Relaxed crystal structures

VCo2 (P42/mnm), relaxed in r2SCAN:
{"group": "P4_2/mnm", "cell": {"a": 8.718, "c": 4.499}, "sites": [["V", "2a", 0, 0, 0], ["V", "8i", 0.1376, 0.4626, 0], ["Co", "4f", 0.3981, 0.3981, 0], ["Co", "8i", 0.0684, 0.7379, 0], ["Co", "8j", 0.1827, 0.1827, 0.2514]]}

VCoSb (Pmm2), relaxed in r2SCAN:
{"group": "Pmm2", "cell": {"a": 4.101, "b": 8.222, "c": 5.807}, "sites": [["V", "1a", 0, 0, 0], ["V", "1b", 0, 0.5, 0.0269], ["V", "2h", 0.5, 0.2484, 0.5175], ["Co", "1c", 0.5, 0, 0.7551], ["Co", "1d", 0.5, 0.5, 0.7824], ["Co", "2g", 0, 0.2623, 0.2634], ["Sb", "1a", 0, 0, 0.4978], ["Sb", "1b", 0, 0.5, 0.5299], ["Sb", "2h", 0.5, 0.2479, 0.0171]]}

VCoPo (F-43m), relaxed in r2SCAN:
{"group": "F-43m", "cell": {"a": 6.115}, "sites": [["V", "4a", 0, 0, 0], ["Po", "4b", 0.5, 0.5, 0.5], ["Co", "4c", 0.25, 0.25, 0.25]]}

Co2VGa (Fm-3m), relaxed in r2SCAN:
{"group": "Fm-3m", "cell": {"a": 5.718}, "sites": [["V", "4a", 0, 0, 0], ["Ga", "4b", 0.5, 0.5, 0.5], ["Co", "8c", 0.25, 0.25, 0.25]]}

Co2VIn (Fm-3m), relaxed in r2SCAN:
{"group": "Fm-3m", "cell": {"a": 5.972}, "sites": [["V", "4a", 0, 0, 0], ["In", "4b", 0.5, 0.5, 0.5], ["Co", "8c", 0.25, 0.25, 0.25]]}
